Relaxed structures from a DFT study of interstitial H in amorphous Ga-Zn oxide (Ga:Zn = 2:1)

They can include metastable forms and reference structures, such as a clean host or a free molecule. Learned potentials proposed many of the starting structures, and made any amorphous part.

A periodic cell (Ga48HO96Zn24, charge +1), relaxed in r2SCAN:
169
Lattice="12.7882 0 0 0 12.7882 0 0 0 12.7882" pbc="T T T"
O 12.448 1.607 0.143
Ga 5.681 3.476 0.179
O 8.9 6.186 0.168
Ga 2.326 7.745 0.247
O 5.958 5.336 0.396
O 7.105 2.367 0.549
O 0.966 6.511 0.616
Zn 7.161 6.949 0.609
Zn 5.103 9.081 0.603
O 11.13 11.939 0.641
O 3.666 0.7 0.819
Ga 12.779 12.777 0.975
Ga 11.915 3.157 1.167
Zn 1.98 4.746 1.228
O 4.062 7.483 1.156
O 10.924 9.07 1.217
O 1.556 9.093 1.332
O 7.951 0.097 1.384
Ga 4.229 11.811 1.36
O 5.728 10.739 1.522
Ga 7.499 11.089 1.457
Zn 9.907 0.274 1.629
Zn 12.574 8.153 1.624
Ga 9.553 5.744 1.796
O 4.99 3.271 1.926
O 0.796 3.451 1.941
O 10.548 2.021 2.039
O 10.842 4.483 1.994
Ga 6.969 1.465 2.181
Ga 3.96 1.792 2.3
O 7.479 7.747 2.359
Zn 9.317 8.716 2.383
Zn 6.325 4.643 2.518
O 8.235 4.624 2.518
O 5.411 0.636 2.735
O 2.602 5.71 2.791
O 0.342 12.707 2.79
Ga 9.502 3.273 2.916
Ga 3.996 6.887 2.945
O 8.357 10.321 2.866
O 3.244 11.516 2.903
O 10.005 7.022 3.029
Zn 2.432 9.589 2.969
O 8.003 2.156 3.527
O 5.48 6.007 3.504
O 0.147 7.409 3.451
O 10.113 12.382 3.507
O 2.723 1.904 3.638
O 3.875 8.593 3.678
Zn 0.879 3.021 3.789
Ga 1.796 12.164 3.85
Ga 6.894 7.153 3.969
Ga 11.751 0.121 4.065
Ga 1.352 6.118 4.066
O 1.195 10.425 4.175
Ga 11.298 7.351 4.266
Ga 8.79 11.379 4.277
Zn 5.43 12.426 4.362
O 12.278 1.822 4.511
O 10.887 9.145 4.633
O 9.803 3.556 4.81
O 0.405 4.703 4.764
O 7.425 12.586 4.78
Ga 12.507 10 5.122
Ga 8.246 1.403 5.21
O 7.748 6.037 5.195
O 2.606 6.625 5.325
Ga 4.597 9.083 5.297
O 6.067 7.987 5.422
O 5.312 10.814 5.367
O 1.965 0.181 5.537
Ga 3.133 1.693 5.46
Ga 9.309 5.216 5.52
O 12.011 11.791 5.539
O 10.944 6.136 5.609
O 4.839 1.034 5.687
Ga 11.058 2.443 5.679
O 8.537 10.472 5.865
O 9.907 0.963 5.982
Zn 3.155 5.027 6.248
O 2.606 3.177 6.329
Ga 12.389 5.131 6.441
O 0.141 8.693 6.353
Zn 9.944 9.214 6.351
Ga 6.82 10.888 6.469
Zn 6.319 6.347 6.603
O 7.456 2.294 6.675
O 3.504 9.024 6.798
Zn 1.919 7.577 6.888
H 4.22 11.661 6.913
O 11.753 3.443 7.001
Ga 5.98 1.207 7.127
Ga 10.737 12.383 7.128
Ga 0.982 12.762 7.148
O 4.884 5.19 7.175
O 9.046 4.928 7.351
O 1.23 5.55 7.359
O 12.138 0.802 7.481
O 9.233 7.879 7.524
O 10.931 10.537 7.528
O 6.761 12.375 7.573
O 6.367 9.637 7.767
O 3.815 11.658 7.797
O 1.049 11.05 7.851
Ga 8.399 3.33 7.998
Ga 12.624 9.493 7.998
Ga 2.677 10.124 8.1
O 2.051 1.061 8.235
Zn 2.05 3.017 8.202
O 11.638 5.908 8.238
Ga 9.894 6.333 8.347
Zn 4.884 8.404 8.351
Ga 7.745 8.574 8.363
O 6.608 7.114 8.497
O 4.954 1.622 8.579
Ga 11.776 2.322 8.617
O 1.444 8.634 8.613
O 9.825 2.378 8.733
O 3.497 7.052 8.763
O 9.774 12.311 8.82
Ga 3.619 0.402 8.878
Ga 4.347 5.436 8.922
Ga 0.436 5.361 9.016
O 0.34 3.508 9.332
O 7.217 3.74 9.291
O 11.43 8.91 9.29
O 3.161 4.087 9.387
Ga 10.228 10.437 9.408
Zn 7.043 11.741 9.375
O 8.381 9.945 9.536
O 3.654 9.61 9.671
Ga 9.24 0.992 9.824
Zn 7.146 5.633 9.795
Zn 6.125 2.325 10.003
O 9.01 6.273 9.976
Ga 2.399 7.87 10.081
O 7.391 0.785 10.234
O 12.031 1.355 10.222
O 1.107 6.25 10.432
O 5.334 5.538 10.504
O 3.653 12.461 10.543
O 6.222 10.784 10.841
Zn 12.305 8.583 10.898
Ga 4.394 10.792 10.896
Ga 3.288 3.525 11.121
O 11.044 10.868 11.053
O 2.019 2.243 11.331
Ga 0.197 2.522 11.274
Ga 7.648 9.59 11.44
Zn 11.307 0.003 11.465
O 4.944 2.747 11.476
Ga 9.71 6.983 11.535
O 1.308 8.806 11.476
O 9.656 0.999 11.594
O 3.46 7.464 11.579
O 9.354 8.75 11.64
O 11.516 6.993 11.71
Ga 0.086 5.809 11.941
Zn 2.603 0.543 11.976
Ga 4.562 6.087 12.13
Zn 7.886 0.965 12.238
O 12.383 4.066 12.177
O 6.489 8.352 12.242
O 3.251 4.742 12.514
Zn 1.706 10.358 12.544
O 1.192 12.126 12.576
Ga 10.311 10.218 12.675
O 3.751 10.549 12.666
O 8.451 10.756 12.72

A periodic cell (Ga48HO96Zn24, charge +1), relaxed in HSE06:
169
Lattice="12.7882 0 0 0 12.7882 0 0 0 12.7882" pbc="T T T"
O 12.444 1.59 0.14
Ga 5.668 3.472 0.188
O 8.887 6.198 0.172
Ga 2.325 7.732 0.245
O 5.939 5.333 0.384
O 7.088 2.368 0.567
O 0.972 6.494 0.6
Zn 7.144 6.948 0.611
Zn 5.099 9.083 0.59
O 11.133 11.943 0.659
O 3.692 0.697 0.823
Ga 12.78 12.768 0.989
Ga 11.907 3.144 1.16
Zn 1.978 4.747 1.237
O 4.042 7.512 1.17
O 10.919 9.079 1.199
O 1.549 9.081 1.326
O 7.955 0.095 1.378
Ga 4.218 11.801 1.353
O 5.725 10.749 1.515
Ga 7.494 11.091 1.457
Zn 12.568 8.169 1.631
Zn 9.91 0.263 1.661
Ga 9.536 5.738 1.794
O 4.971 3.276 1.925
O 0.78 3.45 1.934
O 10.55 2.018 2.046
O 10.816 4.47 1.964
Ga 6.98 1.454 2.187
Ga 3.972 1.783 2.308
O 7.482 7.738 2.365
Zn 9.311 8.714 2.36
Zn 6.311 4.631 2.533
O 8.225 4.617 2.518
O 5.424 0.649 2.754
O 2.596 5.723 2.795
O 0.337 12.709 2.803
Ga 9.502 3.272 2.909
Ga 3.989 6.898 2.942
O 8.356 10.325 2.861
O 3.226 11.517 2.888
O 10.015 7.022 3.006
Zn 2.425 9.588 2.964
O 8.015 2.146 3.528
O 5.474 6.017 3.492
O 0.135 7.403 3.452
O 10.118 12.372 3.532
O 2.735 1.912 3.638
O 3.856 8.59 3.698
Zn 0.868 3.02 3.781
Ga 1.789 12.153 3.852
Ga 6.888 7.149 3.968
Ga 11.754 0.117 4.083
Ga 1.345 6.122 4.067
O 1.182 10.422 4.166
Ga 11.286 7.347 4.259
Ga 8.787 11.367 4.277
Zn 5.445 12.435 4.38
O 12.273 1.819 4.516
O 10.899 9.134 4.654
O 9.805 3.562 4.801
O 0.406 4.707 4.762
O 7.438 12.585 4.782
Ga 12.508 10.002 5.13
Ga 8.255 1.397 5.209
O 7.75 6.037 5.187
O 2.586 6.624 5.33
Ga 4.6 9.084 5.3
O 6.06 7.979 5.414
O 5.323 10.807 5.368
O 1.962 0.185 5.53
Ga 3.133 1.692 5.454
Ga 9.307 5.215 5.516
O 12.02 11.79 5.549
O 10.942 6.129 5.597
O 4.834 1.034 5.696
Ga 11.055 2.451 5.672
O 8.531 10.46 5.858
O 9.915 0.97 5.984
Zn 3.162 5.027 6.232
O 2.616 3.177 6.322
Ga 12.386 5.13 6.434
O 0.152 8.726 6.378
Zn 9.953 9.229 6.372
Ga 6.824 10.876 6.473
Zn 6.323 6.346 6.601
O 7.459 2.279 6.672
O 3.514 9.026 6.803
Zn 1.906 7.588 6.889
H 4.24 11.651 6.928
O 11.749 3.445 6.992
Ga 5.984 1.196 7.126
Ga 10.739 12.402 7.146
Ga 0.988 12.769 7.147
O 4.879 5.196 7.173
O 9.036 4.926 7.342
O 1.212 5.56 7.358
O 12.147 0.807 7.488
O 9.247 7.882 7.542
O 10.93 10.56 7.544
O 6.755 12.364 7.567
O 6.382 9.623 7.761
O 3.816 11.657 7.798
O 1.069 11.066 7.862
Ga 8.398 3.325 7.986
Ga 12.643 9.536 8.012
Ga 2.688 10.122 8.102
O 2.066 1.063 8.224
Zn 2.052 3.019 8.193
O 11.622 5.902 8.235
Ga 9.883 6.321 8.346
Zn 4.895 8.4 8.348
Ga 7.756 8.572 8.368
O 6.622 7.113 8.493
O 4.963 1.603 8.579
Ga 11.775 2.332 8.613
O 1.458 8.65 8.625
O 9.827 2.39 8.722
O 3.506 7.052 8.771
O 9.756 12.335 8.816
Ga 3.622 0.397 8.876
Ga 4.339 5.431 8.914
Ga 0.421 5.362 9.009
O 0.341 3.513 9.317
O 7.222 3.73 9.278
O 11.47 8.972 9.316
O 3.159 4.085 9.39
Ga 10.23 10.461 9.423
Zn 7.076 11.75 9.377
O 8.388 9.945 9.533
O 3.668 9.611 9.675
Ga 9.246 1.016 9.825
Zn 7.151 5.621 9.783
Zn 6.126 2.322 9.998
O 9.013 6.266 9.978
Ga 2.437 7.893 10.083
O 7.403 0.79 10.239
O 12.021 1.37 10.215
O 1.056 6.276 10.423
O 5.335 5.527 10.483
O 3.652 12.458 10.538
Zn 12.37 8.439 10.841
O 6.229 10.785 10.831
Ga 4.407 10.801 10.892
Ga 3.285 3.508 11.116
O 10.976 10.944 11.06
O 2.017 2.231 11.327
Ga 0.198 2.508 11.273
Ga 7.65 9.593 11.441
Zn 11.279 0.05 11.501
O 4.947 2.754 11.475
Ga 9.698 6.984 11.538
O 1.336 8.792 11.477
O 9.652 1.079 11.591
O 3.466 7.437 11.586
O 9.355 8.751 11.624
O 11.501 6.951 11.718
Ga 0.081 5.781 11.947
Zn 2.609 0.535 11.986
Ga 4.556 6.052 12.099
Zn 7.891 0.992 12.242
O 12.385 4.044 12.174
O 6.493 8.36 12.241
O 3.244 4.725 12.503
Zn 1.708 10.349 12.544
O 1.212 12.119 12.616
Ga 10.309 10.224 12.659
O 3.756 10.552 12.655
O 8.446 10.738 12.732

A periodic cell (Ga48O96Zn24), relaxed in r2SCAN:
168
Lattice="12.7882 0 0 0 12.7882 0 0 0 12.7882" pbc="T T T"
O 12.433 1.571 0.129
Ga 5.673 3.458 0.169
O 8.885 6.169 0.161
Ga 2.314 7.723 0.183
O 5.972 5.316 0.387
O 7.087 2.345 0.551
O 0.976 6.476 0.602
Zn 7.157 6.947 0.611
Zn 5.088 9.077 0.566
O 11.13 11.919 0.644
O 3.652 0.694 0.827
Ga 12.777 12.748 0.97
O 4.063 7.451 1.107
Ga 11.901 3.125 1.156
Zn 1.988 4.725 1.232
O 10.924 9.062 1.209
O 1.553 9.061 1.306
O 7.939 0.073 1.362
Ga 4.23 11.807 1.364
O 5.723 10.722 1.508
Ga 7.497 11.061 1.458
Zn 9.893 0.251 1.61
Zn 12.567 8.13 1.598
Ga 9.558 5.732 1.783
O 4.971 3.27 1.913
O 0.784 3.433 1.923
O 10.521 2.01 2.008
O 10.843 4.468 1.988
Ga 6.967 1.432 2.181
Ga 3.958 1.785 2.301
O 7.487 7.734 2.36
Zn 9.328 8.714 2.384
Zn 6.332 4.613 2.5
O 8.239 4.617 2.507
O 5.401 0.613 2.719
O 2.606 5.689 2.795
O 0.338 12.691 2.786
Ga 9.494 3.259 2.907
Ga 4.001 6.868 2.899
Zn 2.412 9.574 2.95
O 8.361 10.309 2.87
O 3.227 11.502 2.897
O 10.015 7.009 3.012
O 0.149 7.391 3.435
O 7.989 2.157 3.517
O 5.482 5.987 3.465
O 10.096 12.386 3.486
O 2.72 1.927 3.633
O 3.859 8.563 3.638
Zn 0.881 3.008 3.778
Ga 1.787 12.149 3.862
Ga 11.735 0.111 4.048
Ga 6.892 7.123 3.96
Ga 1.361 6.115 4.07
O 1.187 10.41 4.173
Ga 11.303 7.335 4.257
Ga 8.782 11.381 4.276
Zn 5.412 12.413 4.371
O 12.255 1.82 4.476
O 10.886 9.122 4.622
O 7.426 12.598 4.745
O 9.804 3.541 4.798
O 0.419 4.692 4.76
Ga 12.498 9.99 5.123
Ga 8.226 1.404 5.212
O 7.746 6 5.179
Ga 4.615 9.073 5.242
O 5.482 10.702 5.158
O 2.594 6.623 5.342
O 6.04 7.918 5.412
O 1.927 0.219 5.521
Ga 3.142 1.688 5.451
Ga 9.313 5.196 5.51
O 11.954 11.766 5.508
O 4.873 1.095 5.603
O 10.95 6.112 5.593
Ga 11.056 2.424 5.674
O 8.559 10.492 5.876
O 9.896 0.96 5.971
O 2.608 3.161 6.341
Zn 3.129 5.021 6.272
Ga 12.4 5.119 6.438
O 0.136 8.687 6.353
Zn 9.959 9.223 6.352
Ga 6.799 10.885 6.439
Zn 6.312 6.305 6.595
O 7.427 2.278 6.673
O 3.535 9.034 6.747
Zn 1.948 7.622 6.89
O 11.756 3.432 6.988
Ga 5.932 1.154 7.111
Ga 10.733 12.369 7.112
Ga 1.016 0.007 7.175
O 4.873 5.161 7.184
O 9.04 4.905 7.339
O 1.236 5.53 7.368
O 12.135 0.799 7.452
O 9.258 7.864 7.51
O 10.949 10.527 7.54
O 6.817 12.375 7.532
O 6.394 9.621 7.736
O 1.062 11.064 7.791
O 3.876 11.716 7.752
Ga 8.38 3.304 7.981
Ga 12.681 9.525 7.998
Ga 2.801 10.277 7.995
Zn 2.079 3.003 8.22
O 11.637 5.892 8.222
O 2.026 1.074 8.31
Ga 9.892 6.306 8.328
Zn 4.908 8.42 8.26
Ga 7.765 8.557 8.342
O 6.638 7.09 8.471
O 4.923 1.624 8.554
Ga 11.771 2.307 8.602
O 1.508 8.683 8.583
O 9.82 2.371 8.716
O 3.54 7.078 8.731
O 9.762 12.309 8.792
Ga 3.625 0.32 8.851
Ga 4.349 5.449 8.929
Ga 0.434 5.343 9.018
O 0.324 3.495 9.343
O 7.222 3.722 9.292
O 11.502 8.927 9.305
Zn 7.037 11.72 9.329
O 3.116 4.14 9.41
Ga 10.249 10.425 9.406
O 8.397 9.92 9.515
O 3.704 9.63 9.657
Ga 9.226 0.98 9.802
Zn 7.156 5.615 9.779
Zn 6.101 2.3 9.964
O 9.027 6.249 9.968
Ga 2.549 8.043 10.032
O 7.376 0.766 10.214
O 12.018 1.335 10.204
O 0.964 6.309 10.438
O 5.348 5.53 10.5
O 3.709 12.511 10.595
Zn 12.465 8.265 10.741
O 6.246 10.784 10.827
Ga 4.415 10.83 10.887
O 10.961 10.936 11.043
Ga 3.283 3.522 11.122
Ga 0.184 2.496 11.255
O 2.005 2.258 11.364
Ga 7.654 9.583 11.424
Zn 11.265 0.029 11.484
O 4.94 2.744 11.458
Ga 9.702 6.969 11.533
O 3.475 7.428 11.538
O 1.371 8.8 11.452
O 9.629 1.049 11.578
O 9.354 8.733 11.616
O 11.493 6.954 11.804
Zn 2.605 0.547 11.976
Ga 0.052 5.742 11.971
Ga 4.577 6.076 12.131
Zn 7.857 0.956 12.215
O 12.332 4.014 12.175
O 6.491 8.341 12.229
O 3.259 4.735 12.518
Zn 1.704 10.349 12.534
Ga 10.322 10.186 12.64
O 1.207 12.114 12.584
O 3.757 10.54 12.655
O 8.453 10.717 12.729

A periodic cell (Ga48HO96Zn24, charge -1), relaxed in r2SCAN:
169
Lattice="12.7882 0 0 0 12.7882 0 0 0 12.7882" pbc="T T T"
O 12.456 1.53 0.126
O 8.887 6.405 0.149
O 8.446 10.448 0.094
Ga 5.65 3.433 0.189
Ga 2.312 7.668 0.173
O 5.975 5.299 0.325
O 7.036 2.295 0.599
O 0.963 6.432 0.592
O 11.139 11.896 0.633
Zn 7.096 6.945 0.665
Zn 5.057 9.104 0.711
O 3.692 0.726 0.811
Ga 0.02 12.697 0.944
Ga 11.893 3.119 1.117
O 3.993 7.476 1.145
Zn 2.003 4.703 1.212
O 10.878 9.019 1.199
O 1.525 9.041 1.252
O 7.979 0.017 1.374
Ga 4.295 11.85 1.372
Zn 9.947 0.287 1.594
Zn 12.547 8.127 1.565
O 5.753 10.738 1.633
Ga 7.547 10.994 1.587
Ga 9.602 5.842 1.716
O 10.471 2.089 1.931
O 4.924 3.325 1.918
O 0.769 3.435 1.894
O 10.862 4.553 1.876
Ga 7.006 1.36 2.223
Ga 3.969 1.807 2.306
O 8.246 4.707 2.358
O 7.446 7.844 2.361
Zn 9.296 8.765 2.418
Zn 6.359 4.568 2.527
O 5.39 0.611 2.739
Ga 9.475 3.362 2.812
O 2.574 5.657 2.798
O 3.211 11.452 2.807
O 0.396 12.648 2.757
Ga 3.97 6.832 2.9
Zn 2.446 9.534 2.85
O 9.962 7.044 3.065
O 8.396 10.347 3.087
O 5.486 5.986 3.409
O 0.106 7.416 3.413
O 7.931 2.32 3.483
O 10.232 12.44 3.452
O 2.74 1.999 3.628
O 3.866 8.544 3.613
Zn 0.922 3.035 3.757
Ga 1.814 12.045 3.84
Ga 6.864 7.161 3.923
Ga 1.311 6.136 4.04
Ga 11.854 0.093 4.082
O 1.248 10.298 4.136
Ga 11.274 7.417 4.28
O 12.313 1.83 4.446
Ga 8.919 11.536 4.383
Zn 5.539 12.422 4.414
O 7.486 12.722 4.562
O 9.865 3.666 4.668
O 0.387 4.711 4.739
O 10.907 9.173 4.744
O 7.707 5.949 5.058
Ga 12.575 9.965 5.145
Ga 8.205 1.518 5.16
Ga 4.583 9.051 5.214
O 2.552 6.63 5.312
O 5.244 10.784 5.308
Ga 3.116 1.659 5.437
Ga 9.323 5.271 5.435
O 6.006 7.91 5.379
O 1.98 0.149 5.466
O 12.262 11.784 5.536
O 4.868 1.112 5.628
Ga 11.056 2.491 5.559
O 10.948 6.184 5.606
O 9.849 1.139 5.915
O 9.329 11.178 6.103
Zn 3.024 4.991 6.23
O 2.532 3.127 6.311
Ga 12.372 5.138 6.424
O 0.175 8.697 6.418
Zn 6.298 6.184 6.471
O 7.414 2.393 6.636
Zn 10.005 9.429 6.559
O 3.527 8.996 6.756
O 11.771 3.427 6.918
Zn 1.899 7.595 6.892
Ga 0.819 12.686 7.006
Ga 5.923 1.346 7.126
O 4.79 5.102 7.091
Ga 5.623 11.092 7.088
Ga 10.408 12.358 7.191
O 9.029 4.994 7.257
O 11.982 0.74 7.436
O 1.218 5.548 7.357
O 9.214 7.991 7.571
O 6.667 12.496 7.57
O 1.153 11.05 7.818
O 3.971 11.626 7.796
Ga 8.403 3.405 7.943
O 6.201 9.562 7.856
O 11.122 10.643 7.876
O 1.989 0.958 8.14
Zn 4.929 8.149 8.137
Ga 12.718 9.554 8.064
Ga 2.793 10.178 8.062
Zn 2.042 2.905 8.191
O 11.613 5.842 8.194
O 6.639 6.963 8.226
Ga 9.893 6.395 8.267
O 4.826 1.71 8.546
Ga 11.743 2.289 8.524
Ga 7.665 8.603 8.532
O 1.547 8.669 8.633
O 3.512 7.002 8.737
Ga 3.583 0.342 8.808
O 9.859 2.652 8.824
O 9.47 12.659 8.775
Ga 4.332 5.351 8.857
Ga 0.404 5.285 9
O 7.159 3.767 9.189
O 8.534 10.174 9.204
O 0.327 3.429 9.281
O 11.574 8.667 9.292
Zn 7.566 11.909 9.262
O 3.083 4.079 9.376
Ga 10.321 10.052 9.585
Zn 7.163 5.671 9.667
O 3.719 9.665 9.713
Ga 9.271 1.277 9.921
O 9.068 6.199 9.929
Zn 6.072 2.358 9.953
Ga 2.661 8.073 10.052
H 7.223 8.28 10.133
O 11.929 1.331 10.176
O 7.403 0.957 10.291
O 5.355 5.5 10.406
O 0.886 6.216 10.461
O 3.721 12.502 10.529
Zn 12.597 8.079 10.716
O 6.401 10.903 10.803
Ga 4.572 10.874 10.866
Ga 3.25 3.484 11.098
O 11.049 10.893 11.054
Ga 0.159 2.428 11.228
O 1.987 2.194 11.299
O 9.44 8.852 11.294
Ga 9.702 7.048 11.442
O 1.439 8.756 11.445
Ga 7.551 9.476 11.377
Zn 11.232 12.775 11.438
O 4.918 2.747 11.46
O 3.499 7.361 11.542
O 9.644 1.071 11.697
O 11.47 6.949 11.875
Zn 2.645 0.512 11.962
Ga 12.771 5.679 12.006
Ga 4.609 6.012 12.04
O 12.287 3.947 12.133
Zn 7.823 0.935 12.244
O 6.4 8.364 12.374
O 3.249 4.709 12.482
Zn 1.809 10.329 12.493
Ga 10.33 10.184 12.649
O 3.852 10.601 12.638
O 1.243 12.079 12.552

A periodic cell (Ga48HO96Zn24, charge -1), relaxed in HSE06:
169
Lattice="12.7882 0 0 0 12.7882 0 0 0 12.7882" pbc="T T T"
O 12.456 1.529 0.127
O 8.882 6.396 0.148
O 8.447 10.465 0.093
Ga 5.647 3.437 0.191
Ga 2.308 7.664 0.176
O 5.954 5.303 0.312
O 7.032 2.304 0.601
O 0.968 6.422 0.575
O 11.142 11.905 0.637
Zn 7.091 6.946 0.654
Zn 5.061 9.113 0.686
O 3.702 0.722 0.817
Ga 0.021 12.7 0.949
Ga 11.885 3.118 1.113
Zn 1.995 4.715 1.217
O 3.971 7.524 1.165
O 1.517 9.04 1.249
O 10.875 9.037 1.197
O 7.982 0.028 1.375
Ga 4.288 11.843 1.369
Zn 9.95 0.284 1.614
Zn 12.543 8.156 1.582
O 5.756 10.752 1.618
Ga 7.547 11.008 1.583
Ga 9.584 5.835 1.717
O 10.47 2.092 1.931
O 4.931 3.314 1.919
O 0.755 3.442 1.889
O 10.839 4.545 1.863
Ga 7.006 1.366 2.218
Ga 3.978 1.798 2.311
O 8.236 4.699 2.363
O 7.453 7.831 2.361
Zn 9.289 8.766 2.406
Zn 6.347 4.56 2.548
O 5.4 0.618 2.747
Ga 9.473 3.361 2.808
O 2.572 5.676 2.799
Zn 2.448 9.533 2.848
O 3.202 11.454 2.801
O 0.397 12.652 2.761
Ga 3.967 6.848 2.898
O 9.969 7.047 3.047
O 8.397 10.359 3.079
O 5.482 5.998 3.398
O 0.097 7.409 3.416
O 7.935 2.311 3.482
O 10.241 12.435 3.465
O 2.75 2.008 3.625
O 3.846 8.539 3.644
Zn 0.912 3.033 3.748
Ga 1.807 12.034 3.839
Ga 6.865 7.157 3.919
Ga 1.308 6.14 4.042
Ga 11.86 0.09 4.09
O 1.232 10.294 4.117
Ga 11.265 7.406 4.274
O 12.306 1.827 4.448
Ga 8.923 11.535 4.383
Zn 5.552 12.426 4.425
O 7.496 12.72 4.573
O 9.86 3.663 4.664
O 0.391 4.714 4.737
O 10.921 9.156 4.76
O 7.71 5.948 5.053
Ga 12.58 9.961 5.149
Ga 8.21 1.517 5.159
Ga 4.591 9.05 5.224
O 2.533 6.627 5.322
O 5.244 10.782 5.317
Ga 3.115 1.656 5.429
Ga 9.319 5.261 5.436
O 6.012 7.912 5.369
O 1.979 0.148 5.457
O 12.28 11.78 5.532
O 4.862 1.109 5.634
Ga 11.052 2.49 5.554
O 10.944 6.17 5.592
O 9.85 1.142 5.915
O 9.347 11.178 6.097
Zn 3.021 4.987 6.222
O 2.539 3.121 6.305
Ga 12.369 5.13 6.417
O 0.19 8.719 6.435
Zn 6.298 6.191 6.469
O 7.415 2.382 6.634
Zn 10.017 9.429 6.567
O 3.545 8.995 6.77
O 11.765 3.423 6.911
Zn 1.897 7.599 6.901
Ga 0.825 12.684 7.005
Ga 5.924 1.337 7.122
O 4.781 5.114 7.089
Ga 5.621 11.083 7.093
Ga 10.408 12.359 7.194
O 9.021 4.989 7.255
O 11.986 0.734 7.433
O 1.2 5.543 7.36
O 9.22 7.994 7.587
O 6.66 12.488 7.567
O 1.166 11.057 7.829
O 3.975 11.617 7.807
Ga 8.402 3.398 7.937
O 6.215 9.562 7.858
O 11.126 10.65 7.879
O 2 0.955 8.129
Ga 12.732 9.573 8.075
Ga 2.799 10.172 8.069
Zn 2.037 2.904 8.183
O 11.598 5.841 8.185
O 6.642 6.966 8.224
Zn 4.94 8.15 8.154
Ga 9.88 6.387 8.269
O 4.836 1.693 8.545
Ga 11.741 2.282 8.52
Ga 7.673 8.605 8.541
O 1.561 8.68 8.645
Ga 3.586 0.337 8.803
O 9.856 2.643 8.809
Ga 4.317 5.348 8.849
O 3.516 7.004 8.754
O 9.47 12.661 8.772
Ga 0.379 5.276 8.993
O 7.168 3.759 9.185
O 8.542 10.171 9.23
O 0.319 3.425 9.268
O 11.598 8.703 9.307
Zn 7.569 11.91 9.258
O 3.089 4.063 9.375
Ga 10.332 10.069 9.587
Zn 7.164 5.665 9.654
O 3.731 9.667 9.72
Ga 9.268 1.279 9.913
O 9.071 6.2 9.933
Zn 6.073 2.356 9.952
Ga 2.68 8.083 10.062
H 7.227 8.266 10.134
O 11.932 1.334 10.172
O 7.411 0.961 10.292
O 5.35 5.488 10.385
O 0.858 6.196 10.455
O 3.717 12.502 10.524
Zn 12.611 8.053 10.71
O 6.4 10.903 10.798
Ga 4.577 10.884 10.864
Ga 3.246 3.469 11.094
O 11.032 10.908 11.063
Ga 0.154 2.424 11.23
O 1.979 2.19 11.3
O 9.436 8.85 11.311
Zn 11.226 0.001 11.449
Ga 9.697 7.049 11.448
O 1.453 8.746 11.447
Ga 7.562 9.491 11.373
O 4.921 2.755 11.462
O 3.502 7.348 11.553
O 9.649 1.099 11.683
O 11.464 6.943 11.869
Zn 2.643 0.508 11.967
Ga 12.758 5.673 12.006
Ga 4.596 5.979 12.007
O 12.283 3.94 12.131
Zn 7.838 0.961 12.244
O 6.418 8.379 12.37
O 3.246 4.692 12.475
Zn 1.81 10.325 12.495
Ga 10.323 10.193 12.649
O 3.854 10.611 12.631
O 1.245 12.076 12.568
